Crystal record: V4AlGa (Cmmm)

This crystal was modelled from V2Ga (I4/mmm; itself a constructed crystal) by replacing 50% of the Ga by Al in an ordered pattern.

Method
r2SCAN: meta-GGA DFT (VASP), gave the structure
PET-OMat-S: machine-learned potential, relaxed for itself
LAK: meta-GGA DFT (VASP), relaxed for itself
LDA: plane-wave DFT (GPAW), relaxed for itself

Computing times, on virtual CPUs of a shared AMD EPYC server
Method | k-points | One run
r2SCAN (VASP) | 10×10×9 | not given
LDA (GPAW) | 10×10×9 | 2.7 min on 4 CPUs
LAK (VASP) | 10×10×9 | not given
OFR2 (VASP) | 10×10×9 | not given
PET-OMat-S | n/a | under 1 s on 1 CPU
One run is the wall time to compute the 6-atom cell from scratch, at fixed geometry with those k-points, plus any analysis of its bands, orbitals and charges, which differs between methods.

Optical values are for the mean permittivity over polarisations, from direct transitions, broadened by 0.1 eV or more, and lack excitons, local fields and phonons. They have a k-mesh of their own (16×16×14), which can leave them a few per cent off. Free electrons have Gaussian fillings of 0.2 eV here, and an assumed damping of 0.1 eV. In tests on known metals, the reflectance of orange or red light was typically 5 points off, but up to 30 in coloured ones such as copper and gold. In tests on known crystals, the index and extinction at 193 nm were typically 0.1 off, and at times 0.6. The density of states is a broadened average over interpolated bands, and can be 20% or more from the value at the Fermi level itself.

Structure
data_V4AlGa
_symmetry_space_group_name_H-M 'Cmmm'
_symmetry_Int_Tables_number 65
_cell_length_a 4.411
_cell_length_b 8.561
_cell_length_c 4.409
_cell_angle_alpha 90
_cell_angle_beta 90
_cell_angle_gamma 90
loop_
_atom_site_label
_atom_site_fract_x
_atom_site_fract_y
_atom_site_fract_z
V1 0 0.1813 0.5
V2 0 0.3198 0
Ga1 0 0 0
Al1 0 0.5 0.5

Stability
At 0 K, PET-OMat-S finds no imaginary vibration in a supercell of 48 atoms.

Properties
Property | Method and value
Formation energy (eV/atom) | r2SCAN gives −0.231, PET-OMat-S gives −0.189, LAK gives −0.234, LDA gives −0.199
Volume per atom (Å³) | r2SCAN gives 13.88, PET-OMat-S gives 14.14, LAK gives 14.35, LDA gives 13.31
Reflectance at 589 nm (%) | r2SCAN gives 51.3, LAK gives 50.6
Refractive index at 589 nm | r2SCAN gives 3.94, LAK gives 3.93
Extinction coefficient at 193 nm | r2SCAN gives 2.31, LAK gives 2.24
Bulk modulus (GPa) | PET-OMat-S gives 152
Density of states at E_F (states/eV per atom) | r2SCAN gives 0.84, LAK gives 0.90, LDA gives 0.87

It has no band gap in r2SCAN, and the states at the Fermi level are mainly V d.